Relaxed point defects in SiGeZn2Li2Ag2O8 (P21)

Each is one defect in a periodic cell, named by the atoms that it adds and removes. Nearby atoms may have rearranged, and its site needn't be the most stable one. Unless it was free, the lattice is the bulk crystal's, which may come from another functional.

Li in place of one Ge atom (Ag16Ge7Li17O64Si8Zn16, charge -2, atomic moments summing to 0.9 μB), loosely relaxed in r2SCAN:
128
Lattice="6.8159 0 10.4476 6.8824 0 -10.4431 6.8492 10.6944 0.0023" pbc="T T T"
O 12.499 8.911 -9.986
O 8.805 1.745 -8.331
Li 10.335 6.47 -8.109
O 10.251 4.449 -8.04
Li 12.063 8.915 -8.033
Ag 6.75 1.022 -7.697
Li 8.516 3.574 -7.723
O 11.821 7.22 -7.334
O 13.815 9.482 -7.022
O 10.225 1.288 -5.871
Ag 10.124 4.915 -5.834
O 8.132 3.607 -5.697
Zn 12.101 7.108 -5.491
Ag 10.361 9.387 -5.532
Li 8.529 7.159 -5.354
Si 13.783 9.694 -5.394
O 13.741 5.943 -5.184
O 6.907 0.622 -5.116
Li 5.141 1.712 -5.018
Zn 8.525 1.783 -5.044
Si 6.819 4.295 -4.997
O 15.095 8.95 -4.745
O 12.487 8.965 -4.721
O 10.373 6.718 -4.506
O 6.812 3.984 -3.382
O 13.623 3.99 -3.409
O 8.825 1.815 -3.085
O 11.628 1.815 -3.095
O 4.787 1.867 -3.115
Ge 10.344 6.393 -2.767
Ag 13.735 6.36 -2.768
Zn 8.592 9.018 -2.793
Li 12.062 8.995 -2.821
Zn 15.391 9.007 -2.798
Ag 6.954 6.332 -2.708
O 17.132 9.944 -2.682
O 10.297 9.995 -2.65
Ag 6.784 1.019 -2.479
Zn 11.962 3.65 -2.451
O 10.279 4.646 -2.491
Ge 10.232 0.998 -2.387
Ge 3.385 1.055 -2.412
Li 8.524 3.627 -2.418
Zn 5.157 3.668 -2.379
O 8.932 7.21 -2.073
O 11.748 7.213 -2.063
O 15.742 7.196 -2.136
O 13.752 9.413 -1.805
O 10.206 1.196 -0.618
O 3.364 1.318 -0.649
O 8.116 3.527 -0.487
O 12.314 3.529 -0.496
O 5.495 3.58 -0.451
O 14.936 3.545 -0.448
Li 15.391 7.049 -0.193
Li 8.581 7.076 -0.173
Si 6.911 9.655 -0.191
Si 13.742 9.659 -0.178
O 6.899 5.9 -0.114
O 13.653 5.888 -0.135
Zn 5.251 7.004 -0.09
Zn 12.085 7.067 -0.126
Ag 17.173 9.366 -0.108
Ag 10.35 9.617 -0.094
O 6.843 0.588 0.063
O 13.704 0.582 0.069
Ag 10.203 4.237 0.135
Zn 1.626 1.713 0.164
Li 5.118 1.747 0.206
Zn 8.48 1.693 0.173
Li 11.958 1.686 0.202
Si 6.826 4.285 0.186
Si 13.609 4.281 0.165
Ag 3.303 4.541 0.214
O 17.157 6.681 0.429
O 8.224 8.943 0.488
O 12.44 8.921 0.487
O 15.04 8.938 0.495
O 10.341 6.632 0.666
O 6.828 4.049 1.808
O 13.567 4.066 1.8
O 4.786 1.793 2.103
O 8.797 1.867 2.117
O 11.602 1.853 2.111
Ge 10.339 6.375 2.431
Li 12.107 8.943 2.44
Zn 8.538 8.973 2.445
Ag 6.798 6.421 2.479
Zn 15.407 8.855 2.462
O 17.093 9.99 2.511
Ag 14.126 6.133 2.575
O 10.272 9.941 2.575
Zn 5.114 3.701 2.718
O 10.25 4.617 2.687
Ge 3.375 1.013 2.814
Ag 6.787 1.049 2.756
Ge 10.194 1.032 2.815
Li 8.464 3.657 2.827
Zn 11.957 3.652 2.827
O 11.8 7.107 3.101
O 8.911 7.154 3.125
O 15.746 7.223 3.311
O 13.736 9.493 3.418
O 10.179 1.284 4.581
O 5.436 3.662 4.701
O 8.068 3.572 4.762
O 12.321 3.586 4.766
Si 13.719 9.7 5.042
Li 8.551 7.056 5.052
Zn 12.056 7.063 5.052
Ag 10.341 9.591 5.113
O 6.793 0.623 5.338
O 13.65 5.925 5.28
Zn 8.439 1.717 5.384
Li 5.054 1.824 5.412
Ag 10.172 4.241 5.373
Si 6.753 4.314 5.416
O 12.432 8.914 5.694
O 15.034 9.017 5.736
O 10.339 6.572 5.91
O 8.786 1.855 7.335
Li 12.071 8.979 7.638
Ge 10.317 6.407 7.696
Ag 6.758 1.022 7.966
Li 8.441 3.644 8.061
O 10.254 4.66 8.065
O 11.758 7.206 8.329
O 13.758 9.421 8.63

Ag in place of one O atom (Ag17Ge8Li16O63Si8Zn16, charge +1), loosely relaxed in r2SCAN:
128
Lattice="6.8159 0 10.4476 6.8824 0 -10.4431 6.8492 10.6944 0.0023" pbc="T T T"
O 12.519 8.954 -9.958
O 8.756 1.878 -8.223
Ag 6.511 0.536 -8.01
Ge 10.373 6.345 -7.999
Li 12.028 8.898 -8.037
Ag 9.486 4.047 -7.868
O 11.814 7.141 -7.317
Li 7.329 2.802 -7.231
O 13.812 9.329 -7.01
O 10.257 1.322 -5.826
O 8.138 3.532 -5.657
Li 8.634 7.141 -5.385
Zn 12.135 7.117 -5.374
Si 13.8 9.679 -5.397
O 13.752 5.972 -5.259
Ag 10.389 9.621 -5.334
O 6.911 0.619 -5.24
Ag 10.231 4.348 -5.158
Li 5.15 1.723 -5.038
Zn 8.541 1.681 -4.956
Si 6.83 4.315 -5.021
O 12.491 8.967 -4.722
O 15.109 8.981 -4.707
O 10.392 6.673 -4.569
O 6.794 4.059 -3.407
O 13.655 4.087 -3.386
O 4.783 1.857 -3.123
O 11.634 1.853 -3.097
O 8.805 1.837 -3.04
Ge 10.351 6.407 -2.806
Zn 8.581 9.023 -2.797
Li 12.08 9.012 -2.787
Zn 15.421 9.023 -2.756
Ag 6.933 6.379 -2.731
Ag 13.789 6.387 -2.699
O 10.279 4.642 -2.593
O 10.287 10.007 -2.643
O 17.145 9.99 -2.643
Ag 6.757 1.028 -2.468
Ge 10.241 1.048 -2.365
Ge 3.374 1.069 -2.393
Zn 5.158 3.662 -2.425
Li 8.491 3.657 -2.402
Zn 11.996 3.678 -2.442
O 8.934 7.202 -2.113
O 11.766 7.193 -2.091
O 15.79 7.198 -2.093
O 13.768 9.445 -1.8
O 3.354 1.345 -0.628
O 10.21 1.308 -0.605
O 5.485 3.628 -0.479
O 8.098 3.592 -0.469
O 12.319 3.613 -0.499
O 14.948 3.603 -0.414
Li 8.587 7.1 -0.203
Li 15.424 7.116 -0.158
Si 6.931 9.674 -0.208
Si 13.751 9.691 -0.173
O 6.86 5.964 -0.068
Zn 5.248 7.103 -0.15
Zn 12.094 7.096 -0.141
Ag 10.381 9.622 -0.115
Ag 17.211 9.588 -0.101
Ag 3.369 4.457 -0.049
O 13.683 5.938 0.024
O 6.838 0.618 0.091
O 13.731 0.61 0.067
Ag 10.191 4.313 0.066
Zn 8.461 1.748 0.178
Zn 1.635 1.763 0.199
Li 5.108 1.78 0.198
Li 11.934 1.792 0.173
Si 6.802 4.345 0.186
Si 13.612 4.314 0.214
O 12.458 8.939 0.489
O 8.244 8.967 0.467
O 15.067 8.977 0.485
O 10.343 6.663 0.647
O 17.209 6.752 0.687
O 13.519 3.982 1.834
O 6.793 4.091 1.812
O 4.712 1.901 2.119
O 8.764 1.854 2.132
O 11.598 1.87 2.107
Ge 10.341 6.422 2.411
Zn 8.579 9.008 2.408
Li 12.117 8.954 2.423
Zn 15.412 9.017 2.42
Ag 6.977 6.398 2.501
Ag 14.007 6.136 2.608
O 10.266 10.012 2.555
O 17.128 10.006 2.562
Ag 6.719 0.998 2.71
O 10.152 4.677 2.691
Ge 10.183 1.061 2.824
Zn 5.229 3.653 2.836
Li 8.443 3.655 2.829
Zn 11.789 3.713 2.753
Ge 3.34 1.054 2.861
O 11.838 7.099 3.066
O 8.97 7.247 3.152
O 15.833 7.273 3.178
O 13.768 9.438 3.407
O 10.194 1.337 4.583
O 12.396 3.57 4.661
O 5.485 3.644 4.76
O 8.095 3.595 4.772
Zn 12.095 7.082 5.025
Si 13.752 9.684 5.031
Li 8.585 7.108 5.051
Ag 10.357 9.593 5.143
O 13.717 5.93 5.165
O 6.836 0.612 5.289
Ag 10.228 4.247 5.35
Li 5.135 1.747 5.447
Zn 8.452 1.744 5.399
Si 6.811 4.355 5.438
O 12.455 8.922 5.685
O 15.065 8.982 5.71
O 10.364 6.637 5.863
O 8.776 1.867 7.351
Ge 10.322 6.416 7.63
Li 12.059 9.003 7.634
Ag 6.754 1.023 7.935
O 10.258 4.655 7.906
Li 8.443 3.658 8.05
O 11.736 7.205 8.344
O 13.745 9.435 8.62

Ag in place of one O atom (Ag17Ge8Li16O63Si8Zn16, charge +3), loosely relaxed in r2SCAN:
128
Lattice="6.8159 0 10.4476 6.8824 0 -10.4431 6.8492 10.6944 0.0023" pbc="T T T"
O 12.474 8.902 -9.938
Li 8.957 3.723 -8.871
O 8.803 1.886 -8.384
Ge 10.298 6.376 -7.969
Li 12.05 8.951 -7.994
Ag 6.782 0.879 -7.786
O 10.196 4.598 -7.682
O 11.75 7.13 -7.316
O 13.744 9.371 -7.018
Ag 8.012 3.335 -6.625
O 10.114 1.598 -5.871
O 12.327 3.639 -5.654
Zn 12.066 7.021 -5.369
Li 8.61 7.172 -5.378
Si 13.722 9.59 -5.392
O 13.72 5.949 -5.26
Ag 10.359 9.64 -5.293
O 6.826 0.531 -5.132
Ag 10.132 4.114 -5.087
Li 5.169 1.655 -5.013
Si 6.647 4.548 -4.87
Zn 8.547 1.263 -4.839
O 12.427 8.865 -4.724
O 15.066 8.944 -4.714
O 10.313 6.496 -4.619
O 13.671 4.049 -3.382
O 6.889 4.065 -3.377
O 4.814 1.814 -3.134
O 11.637 1.799 -3.087
O 8.811 1.805 -3.026
Ge 10.317 6.325 -2.84
Zn 8.578 9.001 -2.765
Li 12.057 8.962 -2.778
Ag 13.75 6.379 -2.748
Zn 15.387 8.958 -2.748
O 17.1 9.958 -2.666
O 10.279 4.553 -2.617
Ag 6.883 6.516 -2.596
O 10.294 9.965 -2.636
Ge 3.398 1.028 -2.407
Ag 6.761 0.995 -2.356
Zn 5.191 3.569 -2.392
Zn 12.028 3.621 -2.431
Ge 10.252 1.008 -2.328
Li 8.542 3.618 -2.334
O 8.928 7.147 -2.124
O 11.72 7.135 -2.135
O 15.772 7.121 -2.113
O 13.751 9.377 -1.778
O 3.377 1.313 -0.642
O 10.219 1.268 -0.577
O 5.536 3.549 -0.479
O 12.395 3.545 -0.485
O 8.136 3.577 -0.419
O 15.059 3.624 -0.326
Ag 3.522 4.549 -0.252
Li 8.576 7.055 -0.182
Zn 12.044 7.086 -0.187
Li 15.385 7.089 -0.192
Si 6.894 9.63 -0.168
Si 13.736 9.642 -0.153
O 6.826 5.928 -0.05
O 13.669 5.943 -0.071
Zn 5.204 7.072 -0.119
Ag 10.334 9.59 -0.077
Zn 1.594 1.641 0.043
Ag 17.173 9.566 -0.037
O 6.849 0.574 0.103
O 13.687 0.562 0.101
Ag 10.256 4.25 0.073
Li 5.128 1.724 0.235
Zn 8.467 1.714 0.215
Li 11.985 1.694 0.212
Si 6.818 4.309 0.22
Si 13.654 4.332 0.183
O 8.222 8.938 0.501
O 12.417 8.916 0.496
O 15.043 8.92 0.521
O 10.331 6.586 0.65
O 17.141 6.619 0.707
O 6.762 4.066 1.842
O 13.645 4.084 1.828
O 11.642 1.84 2.132
O 4.756 1.883 2.142
O 8.804 1.862 2.147
Ge 10.311 6.41 2.42
Ag 13.765 6.441 2.439
Zn 8.523 9.005 2.444
Li 12.06 9.037 2.432
Ag 6.92 6.372 2.509
Zn 15.381 9.038 2.466
Zn 11.91 3.688 2.646
O 17.106 9.996 2.619
Ag 6.771 1.036 2.746
O 10.206 10.048 2.726
Ge 3.333 1.118 2.824
Ge 10.214 1.063 2.85
Zn 5.144 3.692 2.846
Li 8.445 3.654 2.823
O 10.262 4.661 2.775
O 8.914 7.212 3.131
O 11.745 7.215 3.079
O 15.724 7.209 3.166
O 13.731 9.433 3.442
O 10.226 1.384 4.607
O 12.524 3.601 4.67
O 8.077 3.588 4.762
Li 8.539 7.07 5.031
Zn 11.986 7.254 5.006
Si 13.739 9.715 5.061
O 13.663 6.081 5.232
Ag 10.298 9.66 5.171
O 6.839 0.642 5.302
Ag 10.234 4.208 5.261
Zn 8.462 1.756 5.411
Si 6.788 4.328 5.437
Li 5.165 1.765 5.455
O 12.417 9.009 5.737
O 15.044 8.994 5.738
O 10.328 6.64 5.823
O 8.791 1.836 7.366
Ge 10.304 6.378 7.58
O 10.324 4.594 7.74
Li 12.017 9.01 7.677
Ag 6.776 0.962 7.931
Li 8.469 3.637 8.017
O 11.679 7.176 8.361
O 13.732 9.384 8.657

Ag in place of one Zn atom (Ag17Ge8Li16O64Si8Zn15, charge -1), loosely relaxed in r2SCAN:
128
Lattice="6.8159 0 10.4476 6.8824 0 -10.4431 6.8492 10.6944 0.0023" pbc="T T T"
O 12.402 8.733 -9.967
O 8.827 1.868 -8.085
Ge 10.339 6.36 -8.04
Li 12.068 8.957 -8.039
Ag 6.806 0.982 -7.845
O 10.313 4.614 -7.728
Li 8.5 3.657 -7.614
O 11.756 7.164 -7.34
O 13.753 9.393 -7.037
O 10.317 1.239 -5.761
O 8.144 3.586 -5.657
Li 8.598 7.076 -5.41
Zn 12.096 7.076 -5.392
Ag 10.351 9.59 -5.35
Si 13.768 9.655 -5.415
O 13.702 5.922 -5.297
O 6.915 0.578 -5.159
Li 5.202 1.732 -5.127
Zn 8.529 1.722 -5.076
Ag 10.253 4.231 -5.093
Si 6.832 4.323 -5.023
O 12.462 8.922 -4.749
O 15.064 8.911 -4.74
O 10.359 6.638 -4.579
O 13.665 4.048 -3.415
O 6.817 4.089 -3.396
O 4.87 1.862 -3.263
O 8.857 1.852 -3.11
O 11.71 1.802 -3.042
Ag 6.931 6.396 -2.753
Ge 10.336 6.401 -2.814
Zn 8.557 9.035 -2.763
Li 12.068 9.002 -2.818
Zn 15.4 8.986 -2.792
O 10.286 9.984 -2.76
Ag 13.739 6.305 -2.673
O 17.116 9.966 -2.654
Ag 6.82 1.012 -2.513
Ge 3.496 1.051 -2.497
O 10.308 4.642 -2.544
Ge 10.255 1.032 -2.395
Zn 5.173 3.628 -2.426
Li 8.511 3.648 -2.417
Zn 12.028 3.648 -2.409
O 8.927 7.197 -2.102
O 11.743 7.215 -2.118
O 15.754 7.157 -2.125
O 13.758 9.414 -1.812
O 3.712 1.307 -0.768
O 10.206 1.28 -0.632
O 14.963 3.872 -0.565
O 5.511 3.595 -0.479
O 8.124 3.577 -0.47
O 12.345 3.63 -0.465
Zn 5.159 6.933 -0.192
Li 15.381 7.035 -0.198
Li 8.541 7.101 -0.195
Zn 11.988 7.18 -0.155
Si 6.767 9.564 -0.181
Si 13.734 9.673 -0.186
O 6.854 5.924 -0.074
Ag 17.173 9.566 -0.105
Ag 1.604 1.545 0.03
O 13.575 6.047 0.004
Ag 10.2 9.798 -0.029
O 13.339 0.442 0.109
O 6.9 0.598 0.068
Ag 10.219 4.293 0.107
Li 5.248 1.716 0.232
Zn 8.492 1.734 0.166
Li 11.932 1.761 0.206
Ag 3.352 3.999 0.17
Si 6.819 4.308 0.192
Si 13.643 4.407 0.186
O 8.125 8.927 0.499
O 15.02 8.911 0.49
O 12.387 9.012 0.465
O 17.13 6.563 0.643
O 10.279 6.688 0.66
O 6.793 4.056 1.817
O 13.654 4.102 1.807
O 4.791 1.81 2.142
O 8.792 1.856 2.119
O 11.61 1.878 2.124
Ge 10.298 6.416 2.42
Zn 8.523 9.024 2.431
Li 12.042 9.022 2.416
Zn 15.389 8.995 2.426
Ag 6.902 6.376 2.463
Ag 13.76 6.407 2.482
O 17.1 9.991 2.539
O 10.251 9.978 2.592
O 10.278 4.657 2.67
Ag 6.798 1.021 2.78
Ge 10.211 1.054 2.811
Zn 5.144 3.638 2.802
Li 8.487 3.657 2.811
Zn 12.013 3.694 2.781
Ge 3.381 1.042 2.903
O 8.885 7.201 3.132
O 11.721 7.214 3.108
O 15.767 7.189 3.132
O 13.753 9.413 3.427
O 10.198 1.294 4.574
O 5.485 3.563 4.748
O 8.091 3.567 4.737
O 12.351 3.608 4.726
Li 8.535 7.065 5.033
Zn 12.06 7.067 5.054
Ag 10.317 9.541 5.127
Si 13.743 9.646 5.058
O 13.683 5.944 5.154
O 6.862 0.57 5.331
Ag 10.208 4.204 5.341
Zn 8.463 1.722 5.398
Si 6.789 4.302 5.406
Li 5.168 1.701 5.488
O 12.437 8.906 5.709
O 15.045 8.914 5.724
O 10.31 6.648 5.844
O 8.857 1.862 7.324
Ge 10.287 6.366 7.604
Li 12.023 8.974 7.636
O 10.284 4.609 7.829
Li 8.493 3.664 8.04
Ag 6.885 1.071 8.123
O 11.7 7.156 8.314
O 13.689 9.346 8.637

Zn in place of one O atom (Ag16Ge8Li16O63Si8Zn17, charge +2), relaxed in r2SCAN:
128
Lattice="6.8159 0 10.4476 6.8824 0 -10.4431 6.8492 10.6944 0.0023" pbc="T T T"
O 12.5 8.915 -9.942
O 8.904 2.052 -8.285
Zn 10.134 3.7 -8.29
Ge 10.359 6.232 -7.985
Li 12.039 8.927 -8.019
Ag 6.639 0.737 -7.857
Li 7.684 3.179 -7.358
O 11.769 7.12 -7.344
O 13.804 9.359 -7.015
O 10.235 1.312 -5.817
Ag 10.191 4.595 -5.84
O 8.166 3.588 -5.601
O 12.323 3.63 -5.577
Li 8.586 7.139 -5.407
Zn 12.115 7.124 -5.389
Si 13.79 9.68 -5.396
Ag 10.382 9.647 -5.297
O 6.905 0.619 -5.225
O 13.722 5.968 -5.244
Li 5.159 1.746 -5.039
Si 6.831 4.345 -4.993
Zn 8.508 1.732 -4.949
O 12.477 8.959 -4.734
O 15.093 8.971 -4.706
O 10.369 6.596 -4.626
O 6.8 4.083 -3.379
O 13.674 4.089 -3.342
O 11.653 1.813 -3.057
O 4.786 1.86 -3.11
O 8.813 1.811 -3.036
Ge 10.334 6.358 -2.855
Zn 8.567 9.011 -2.787
Li 12.069 9.009 -2.79
Ag 6.915 6.412 -2.734
Ag 13.781 6.436 -2.713
Zn 15.405 9.016 -2.75
O 10.279 4.615 -2.575
O 10.277 10.006 -2.626
O 17.139 9.963 -2.632
Ag 6.764 1.03 -2.48
Li 8.52 3.654 -2.451
Ge 10.24 1.02 -2.352
Ge 3.374 1.069 -2.397
Zn 5.181 3.659 -2.419
Zn 11.979 3.662 -2.445
O 8.934 7.186 -2.153
O 11.737 7.187 -2.147
O 15.788 7.192 -2.08
O 13.766 9.478 -1.785
O 10.203 1.27 -0.591
O 3.348 1.37 -0.631
O 8.083 3.558 -0.54
O 12.327 3.582 -0.501
O 5.463 3.641 -0.432
O 14.948 3.591 -0.419
Ag 3.308 4.42 -0.225
Li 8.592 7.081 -0.228
Zn 12.062 7.079 -0.195
Li 15.406 7.091 -0.16
Ag 10.361 9.585 -0.15
Si 6.916 9.653 -0.169
Si 13.743 9.675 -0.153
O 13.675 5.939 -0.052
O 6.869 5.953 -0.074
Zn 5.238 7.076 -0.134
Ag 17.207 9.566 -0.089
Ag 10.179 4.314 0.032
Zn 1.593 1.724 0.138
O 6.818 0.6 0.175
O 13.724 0.581 0.154
Zn 8.466 1.746 0.163
Li 5.111 1.775 0.18
Li 11.931 1.769 0.194
Si 6.832 4.336 0.16
Si 13.602 4.324 0.194
O 8.236 8.934 0.476
O 12.445 8.91 0.482
O 15.062 8.949 0.493
O 10.337 6.646 0.645
O 17.208 6.562 0.685
O 6.953 4.096 1.787
O 13.524 4.052 1.813
O 8.767 1.845 2.128
O 11.597 1.858 2.11
O 4.635 2.088 2.146
Ge 10.327 6.417 2.41
Li 12.086 8.938 2.403
Zn 15.437 8.948 2.43
Zn 8.559 8.988 2.411
Ag 13.81 6.321 2.509
Ag 6.927 6.422 2.47
O 10.263 10.04 2.487
Ag 6.788 0.841 2.64
O 17.115 9.981 2.586
O 10.225 4.67 2.702
Ge 10.19 1.044 2.821
Li 8.601 3.675 2.797
Zn 11.868 3.678 2.793
Ge 3.346 1.043 2.888
Zn 5.883 3.292 3.066
O 15.794 7.149 3.122
O 8.93 7.217 3.136
O 11.766 7.171 3.104
O 13.762 9.358 3.403
O 10.188 1.349 4.578
O 8.021 3.583 4.729
O 12.388 3.597 4.714
Li 8.563 7.099 5.04
Si 13.737 9.677 5.019
Zn 12.081 7.09 5.051
O 6.812 0.625 5.18
O 13.703 5.957 5.176
Ag 10.334 9.583 5.188
Ag 10.191 4.249 5.33
Zn 8.448 1.738 5.388
Li 5.088 1.725 5.515
Si 6.794 4.364 5.496
O 12.442 8.943 5.7
O 15.058 9.006 5.711
O 10.342 6.641 5.86
O 8.771 1.856 7.337
Ge 10.316 6.426 7.623
Li 12.055 9.005 7.661
Ag 6.774 1.005 7.942
O 10.266 4.654 7.88
Li 8.427 3.642 8.032
O 11.722 7.201 8.361
O 13.74 9.452 8.651

Zn in place of one Ag atom (Ag15Ge8Li16O64Si8Zn17, charge +1), loosely relaxed in r2SCAN:
128
Lattice="6.8159 0 10.4476 6.8824 0 -10.4431 6.8492 10.6944 0.0023" pbc="T T T"
O 12.484 8.94 -9.962
O 8.819 1.804 -8.307
Ge 10.269 6.351 -8.069
Li 12.058 8.974 -8.027
O 10.269 4.609 -7.759
Ag 6.802 0.95 -7.705
Li 8.562 3.574 -7.591
O 11.631 7.195 -7.324
O 13.784 9.336 -7.035
O 10.237 1.281 -5.852
O 8.117 3.516 -5.688
Li 8.622 7.088 -5.434
Zn 12.072 7.052 -5.395
Si 13.775 9.612 -5.411
O 13.701 5.932 -5.328
Ag 10.383 9.609 -5.301
O 6.875 0.543 -5.168
Ag 10.211 4.21 -5.058
Si 6.808 4.278 -5.085
Li 5.139 1.679 -5.019
Zn 8.489 1.67 -5.049
O 12.469 8.885 -4.743
O 15.091 8.908 -4.737
O 10.332 6.628 -4.585
O 13.644 4.114 -3.38
O 6.786 4.2 -3.448
O 4.793 1.869 -3.113
O 8.811 1.877 -3.106
O 11.651 1.89 -3.075
Ge 10.339 6.401 -2.815
Ag 13.785 6.411 -2.752
Zn 8.568 9.028 -2.794
Li 12.077 9.02 -2.812
Zn 15.419 9.034 -2.792
Ag 6.932 6.394 -2.68
O 10.275 10.019 -2.669
O 17.131 10.021 -2.673
Ag 6.791 1.066 -2.475
O 10.303 4.649 -2.527
Ge 3.376 1.081 -2.401
Ge 10.228 1.082 -2.397
Zn 5.165 3.685 -2.435
Li 8.488 3.684 -2.413
Zn 12.03 3.691 -2.346
O 8.931 7.207 -2.109
O 11.762 7.204 -2.132
O 15.777 7.205 -2.121
O 13.766 9.447 -1.827
O 3.347 1.347 -0.639
O 10.21 1.341 -0.634
O 5.494 3.629 -0.487
O 8.084 3.611 -0.464
O 12.353 3.697 -0.364
O 14.936 3.655 -0.323
Zn 5.213 7.099 -0.153
Li 8.586 7.107 -0.185
Zn 12.083 7.142 -0.19
Li 15.425 7.137 -0.2
Si 6.905 9.68 -0.183
Si 13.753 9.706 -0.204
Ag 10.345 9.65 -0.095
Ag 17.212 9.641 -0.106
O 6.84 5.978 -0.029
O 6.852 0.631 0.058
O 13.702 0.611 0.077
Ag 3.388 4.24 0.096
Ag 10.169 4.26 0.104
O 13.713 6.061 0.11
Zn 1.611 1.755 0.182
Li 5.129 1.759 0.201
Zn 8.465 1.762 0.17
Li 11.98 1.754 0.203
Si 6.789 4.352 0.213
Si 13.649 4.438 0.306
O 8.219 8.962 0.486
O 12.453 8.972 0.468
O 15.069 8.988 0.459
O 10.364 6.663 0.631
O 17.164 6.651 0.631
O 6.766 4.098 1.837
O 13.609 4.311 1.983
O 4.772 1.842 2.116
O 8.789 1.838 2.123
O 11.625 1.795 2.115
Ge 10.39 6.357 2.378
Zn 8.567 8.988 2.427
Li 12.085 8.976 2.395
Zn 15.365 8.99 2.4
Ag 6.912 6.42 2.531
O 17.071 9.949 2.576
O 10.29 9.96 2.574
Ag 6.765 1 2.744
O 10.277 4.614 2.669
Ge 3.375 1.025 2.827
Ge 10.193 1.017 2.821
Li 8.459 3.648 2.828
Zn 11.938 3.577 2.835
Zn 5.13 3.657 2.82
Zn 13.746 6.155 2.78
O 11.95 7.026 3
O 15.51 7.034 2.955
O 9.032 7.195 3.132
O 13.741 9.365 3.412
O 10.177 1.284 4.583
O 12.307 3.523 4.764
O 5.46 3.585 4.768
O 8.069 3.565 4.771
O 13.673 5.867 4.879
Li 8.585 7.06 5.023
Zn 12.055 7.07 5.044
Si 13.745 9.634 5.036
Ag 10.338 9.588 5.128
O 6.842 0.558 5.295
Li 5.109 1.735 5.443
Zn 8.441 1.723 5.404
Ag 10.176 4.205 5.374
Si 6.77 4.317 5.426
O 12.445 8.88 5.696
O 15.058 8.908 5.696
O 10.354 6.62 5.857
O 8.771 1.881 7.354
Ge 10.31 6.4 7.631
Li 12.044 9.013 7.644
O 10.249 4.647 7.903
Ag 6.757 1.037 7.971
Li 8.444 3.683 8.079
O 11.722 7.204 8.334
O 13.738 9.432 8.637

Zn in place of one Si atom (Ag16Ge8Li16O64Si7Zn17, charge -2), relaxed in r2SCAN:
128
Lattice="6.8159 0 10.4476 6.8824 0 -10.4431 6.8492 10.6944 0.0023" pbc="T T T"
O 12.486 8.892 -9.963
O 8.859 1.827 -8.323
Ge 10.355 6.409 -8.011
Li 12.095 9.011 -8.025
Ag 6.817 1.162 -7.655
O 10.327 4.658 -7.727
Li 8.515 3.657 -7.585
O 11.786 7.207 -7.328
O 13.78 9.455 -7.047
O 10.236 1.282 -5.857
O 8.127 3.557 -5.629
Li 8.569 7.069 -5.422
Zn 12.11 7.063 -5.369
Ag 10.354 9.567 -5.358
Si 13.764 9.671 -5.419
O 13.704 5.912 -5.306
O 6.869 0.592 -5.132
Ag 10.241 4.259 -5.104
Li 5.119 1.74 -5.018
Zn 8.498 1.716 -5.045
Si 6.81 4.296 -5.004
O 12.469 8.921 -4.763
O 15.066 8.938 -4.754
O 10.346 6.705 -4.592
O 13.644 3.996 -3.454
O 6.813 4.065 -3.368
O 11.629 1.781 -3.158
O 4.783 1.838 -3.107
O 8.816 1.831 -3.095
Ag 6.919 6.379 -2.761
Ge 10.334 6.409 -2.831
Zn 8.554 9.012 -2.793
Li 12.092 8.966 -2.82
Zn 15.375 8.981 -2.801
O 10.259 4.643 -2.661
O 10.295 9.945 -2.732
O 17.107 9.943 -2.708
Ag 6.785 1.051 -2.474
Ge 3.388 0.998 -2.411
Ge 10.231 1.003 -2.42
Zn 11.983 3.623 -2.42
Zn 5.155 3.653 -2.415
Li 8.514 3.653 -2.42
Ag 13.772 6.021 -2.384
O 8.912 7.187 -2.108
O 11.736 7.202 -2.117
O 15.772 7.184 -2.129
O 13.753 9.436 -1.812
O 10.175 1.19 -0.65
O 15.149 3.406 -0.681
O 3.408 1.164 -0.643
O 12.161 3.402 -0.56
O 5.476 3.605 -0.466
O 8.108 3.595 -0.471
Li 8.564 7.05 -0.2
Zn 5.222 7.059 -0.168
Li 15.419 7.154 -0.182
Si 6.907 9.64 -0.175
Si 13.738 9.712 -0.19
O 6.839 5.936 -0.068
Zn 12.054 7.122 -0.128
Ag 10.308 9.524 -0.138
Ag 17.224 9.568 -0.111
O 6.85 0.648 0.036
O 13.746 6.279 -0.028
O 13.722 0.547 0.138
Ag 10.268 4.225 0.111
Ag 3.269 4.311 0.068
Zn 1.645 1.734 0.164
Li 5.109 1.727 0.188
Zn 8.489 1.748 0.155
Li 11.964 1.727 0.225
Si 6.797 4.314 0.187
Zn 13.692 4.324 0.186
O 8.202 8.883 0.486
O 12.428 9.026 0.496
O 15.068 9.038 0.484
O 10.301 6.664 0.663
O 17.196 6.661 0.67
O 6.788 4.061 1.811
O 4.791 1.82 2.112
O 8.786 1.835 2.112
O 11.603 1.846 2.133
O 13.69 4.064 2.121
Ag 13.786 6.341 2.363
Ge 10.309 6.4 2.425
Zn 8.538 9.009 2.43
Li 12.06 8.99 2.41
Zn 15.373 9 2.421
Ag 6.911 6.361 2.484
O 10.265 9.963 2.575
O 17.102 9.976 2.567
Ag 6.784 0.993 2.729
O 10.239 4.651 2.728
Ge 3.375 1.027 2.822
Ge 10.205 1.041 2.822
Li 8.48 3.641 2.798
Zn 5.129 3.652 2.766
Zn 11.994 3.704 2.809
O 8.892 7.198 3.134
O 11.722 7.212 3.108
O 15.778 7.224 3.149
O 13.736 9.406 3.418
O 10.172 1.283 4.586
O 8.072 3.548 4.715
O 5.469 3.567 4.705
O 12.299 3.575 4.822
Li 8.534 7.076 5.045
Zn 12.083 7.056 5.03
Si 13.724 9.653 5.044
Ag 10.328 9.564 5.103
O 13.68 5.922 5.191
O 6.818 0.577 5.291
Ag 10.159 4.263 5.321
Li 5.117 1.712 5.413
Zn 8.43 1.701 5.383
Si 6.772 4.293 5.379
O 12.433 8.902 5.707
O 15.032 8.933 5.71
O 10.325 6.708 5.842
O 8.789 1.765 7.306
Ge 10.306 6.416 7.598
Li 12.046 9.006 7.635
O 10.296 4.651 7.783
Li 8.512 3.592 7.951
Ag 6.757 1.195 8.161
O 11.718 7.199 8.335
O 13.733 9.429 8.642
